Relaxed surfaces of NdFeO3 (R-3c)

Miller indices refer to the conventional cell with roughly a = 5.6 Å, c = 13.3 Å. A slab's termination, or an adsorbate's site, needn't be the most stable one. Unless it was free, the lattice is the bulk crystal's, which may come from another functional.

A (10-14) slab (8 Fe, 8 Nd and 24 O atoms), relaxed in r2SCAN+U with the first 16 atoms held:
40
Lattice="5.5686 0 0 0 7.7972 0 0 0 26.0036" pbc="T T F"
Nd 0 1.714 11.638
O 3.221 1.714 11.638
Fe 2.784 3.663 11.638
Nd 0 5.613 11.638
O 2.348 5.613 11.638
Fe 2.784 7.562 11.638
O 1.174 0.037 12.788
O 4.395 3.936 12.788
O 1.61 3.313 13.215
O 3.958 7.211 13.215
Nd 2.784 1.636 14.366
O 5.132 1.636 14.366
Fe 0 3.585 14.366
O 0.436 5.534 14.366
Nd 2.784 5.534 14.366
Fe 0 7.484 14.366
O 1.858 3.631 7.976
O 3.709 7.529 7.977
Fe 0.222 3.686 8.935
Fe 5.346 7.584 8.935
Nd 2.883 1.809 8.973
O 5.27 1.784 8.981
O 0.297 5.683 8.985
Nd 2.683 5.706 8.973
O 1.602 0.059 9.971
O 3.965 3.957 9.97
O 1.142 3.458 10.599
O 4.428 7.358 10.601
O 3.925 3.789 15.403
O 1.642 7.689 15.404
O 1.182 3.291 16.033
O 4.388 7.19 16.034
Nd 5.47 1.541 17.03
O 3.083 1.566 17.022
Nd 0.101 5.441 17.03
O 2.487 5.464 17.019
Fe 3.007 3.563 17.069
Fe 2.562 7.461 17.069
O 4.644 3.618 18.027
O 0.927 7.516 18.028

A (11-20) slab (8 Fe, 8 Nd and 24 O atoms), relaxed in r2SCAN+U with the first 16 atoms held:
40
Lattice="5.4578 0 0 -0.224 7.794 0 0 0 26.221" pbc="T T F"
O -0.168 5.846 11.282
Fe 0 0 11.718
Nd 2.673 1.949 11.718
Fe -0.112 3.897 11.718
Nd 2.561 5.846 11.718
O -0.056 1.949 12.155
O 3.759 4.202 12.892
O 1.363 7.489 12.892
O 1.03 4.202 13.329
O 4.092 7.489 13.329
O 2.673 1.949 14.066
Fe 2.729 0 14.503
Nd -0.056 1.949 14.503
Fe 2.617 3.897 14.503
Nd -0.168 5.846 14.503
O 2.561 5.846 14.939
O 0.792 3.94 7.982
O 4.342 7.689 8.001
O 2.734 1.947 8.612
Nd 5.376 1.945 8.839
Fe 2.926 0.045 8.982
Fe 2.424 3.834 8.976
Nd -0.135 5.831 8.976
O 2.502 5.849 9.198
O 1.148 0.288 10.047
O 4.201 3.664 10.035
O 3.808 0.195 10.685
O 1.532 3.683 10.673
O 1.085 0.214 15.548
O 4.267 3.702 15.536
O 3.873 0.233 16.186
O 1.468 3.609 16.174
O -0.109 5.842 17.023
Fe 0.193 0.063 17.245
Fe 5.149 3.852 17.239
Nd 2.528 5.86 17.245
Nd 2.699 1.952 17.383
O 5.341 1.95 17.609
O 3.508 4.002 18.22
O 1.601 7.751 18.239

A (12-32) slab (12 Fe, 12 Nd and 36 O atoms), relaxed in r2SCAN+U with the first 22 atoms held:
60
Lattice="7.7972 0 0 -3.6634 8.644 0 0 0 26.0637" pbc="T T F"
Nd -1.793 7.855 11.275
Nd 2.106 7.855 11.275
O -0.272 3.401 11.55
O 2.028 5.132 11.74
O 7.446 0.678 12.016
Fe 0.078 5.273 12.153
Fe 3.977 5.273 12.153
O 4.171 1.224 12.291
O -1.871 5.413 12.566
O 0.429 7.145 12.756
Nd 1.949 2.691 13.032
Nd 5.848 2.691 13.032
O 3.705 6.881 13.307
O -1.793 8.612 13.497
O 3.626 4.158 13.773
Fe 3.82 0.108 13.91
Fe 7.719 0.108 13.91
O 0.351 4.703 14.048
O 5.77 0.249 14.323
O 0.272 1.98 14.514
Nd -1.871 6.17 14.789
Nd 2.028 6.17 14.789
O -0.734 7.701 7.297
Nd 2.156 1.028 8.004
O 4.373 5.27 8.27
O 3.627 2.588 8.629
Fe 0.188 7.056 8.703
O 0.452 2.997 8.756
Fe 3.949 6.934 8.828
O 2.044 6.757 8.962
O 0.545 0.014 9.233
Nd 5.996 3.99 9.315
Nd 2.298 4.302 9.503
O -0.033 8.579 9.83
O 5.928 1.629 10.049
O -0.526 5.879 10.051
Fe 0.036 1.791 10.346
Fe 4.027 1.793 10.401
O 4.113 6.572 10.694
O 1.985 1.866 10.789
O 4.326 3.699 11.01
O 3.471 1.682 15.053
O 5.813 3.515 15.275
O 0.021 7.453 15.37
Fe -0.036 3.59 15.718
Fe 3.771 3.588 15.662
O 1.87 3.752 16.015
O -3.138 8.146 16.012
O 4.167 5.446 16.234
Nd 5.499 1.079 16.561
Nd 1.801 1.391 16.749
O -0.545 5.368 16.831
O 2.09 7.268 17.102
Fe 0.185 7.092 17.235
O -0.452 2.384 17.308
O 4.17 2.793 17.435
Fe 3.946 6.969 17.36
O 3.425 0.111 17.794
Nd 5.641 4.354 18.06
O 4.868 6.324 18.766

A (10-10) slab (14 Fe, 14 Nd and 42 O atoms), relaxed in r2SCAN+U with the first 26 atoms held:
70
Lattice="5.5686 0 0 0 13.2308 0 0 0 26.0171" pbc="T T F"
Fe 0 2.205 11.401
Nd 0 5.513 11.401
O 2.348 5.513 11.401
Fe 0 8.821 11.401
Nd 0 12.128 11.401
O 3.221 12.128 11.401
O 3.958 3.308 11.827
O 1.61 9.923 11.827
O 1.174 3.308 12.583
O 4.395 9.923 12.583
Nd 2.784 1.103 13.009
O 5.132 1.103 13.009
Fe 2.784 4.41 13.009
O 0.436 7.718 13.009
Nd 2.784 7.718 13.009
Fe 2.784 11.026 13.009
O 4.395 5.513 13.434
O 1.174 12.128 13.434
O 1.61 5.513 14.19
O 3.958 12.128 14.19
Fe 0 0 14.616
Nd 0 3.308 14.616
O 3.221 3.308 14.616
Fe 0 6.615 14.616
Nd 0 9.923 14.616
O 2.348 9.923 14.616
O 4.623 3.05 7.646
O 0.946 9.666 7.646
Nd 5.557 1.102 8.259
Nd 0.012 7.717 8.259
O 2.224 1.364 8.409
Fe 0.039 4.406 8.374
O 1.391 5.68 8.417
O 3.345 7.979 8.409
Fe 5.53 11.021 8.374
O 4.177 12.296 8.418
O 4.264 5.361 9.308
O 1.305 11.976 9.308
Nd 2.931 3.231 9.668
Fe 2.785 6.612 9.69
Nd 2.637 9.846 9.668
Fe 2.783 13.227 9.69
O 0.574 3.398 9.897
O 4.995 10.013 9.897
O 4.35 1.174 10.204
O 1.219 7.79 10.204
O 1.501 0.953 11.004
O 4.068 7.568 11.004
O 1.501 1.252 15.013
O 4.068 7.868 15.013
O 4.35 1.031 15.813
O 1.219 7.646 15.813
O 4.994 5.423 16.12
O 0.574 12.038 16.12
Fe 2.783 2.209 16.327
Nd 2.637 5.59 16.349
Fe 2.785 8.824 16.327
Nd 2.931 12.205 16.349
O 1.305 3.46 16.709
O 4.263 10.075 16.709
O 2.224 0.841 17.608
O 4.177 3.14 17.6
Fe 5.53 4.415 17.643
O 3.344 7.457 17.608
O 1.391 9.756 17.6
Fe 0.039 11.03 17.643
Nd 5.557 1.103 17.758
Nd 0.011 7.719 17.758
O 0.946 5.77 18.371
O 4.623 12.386 18.371
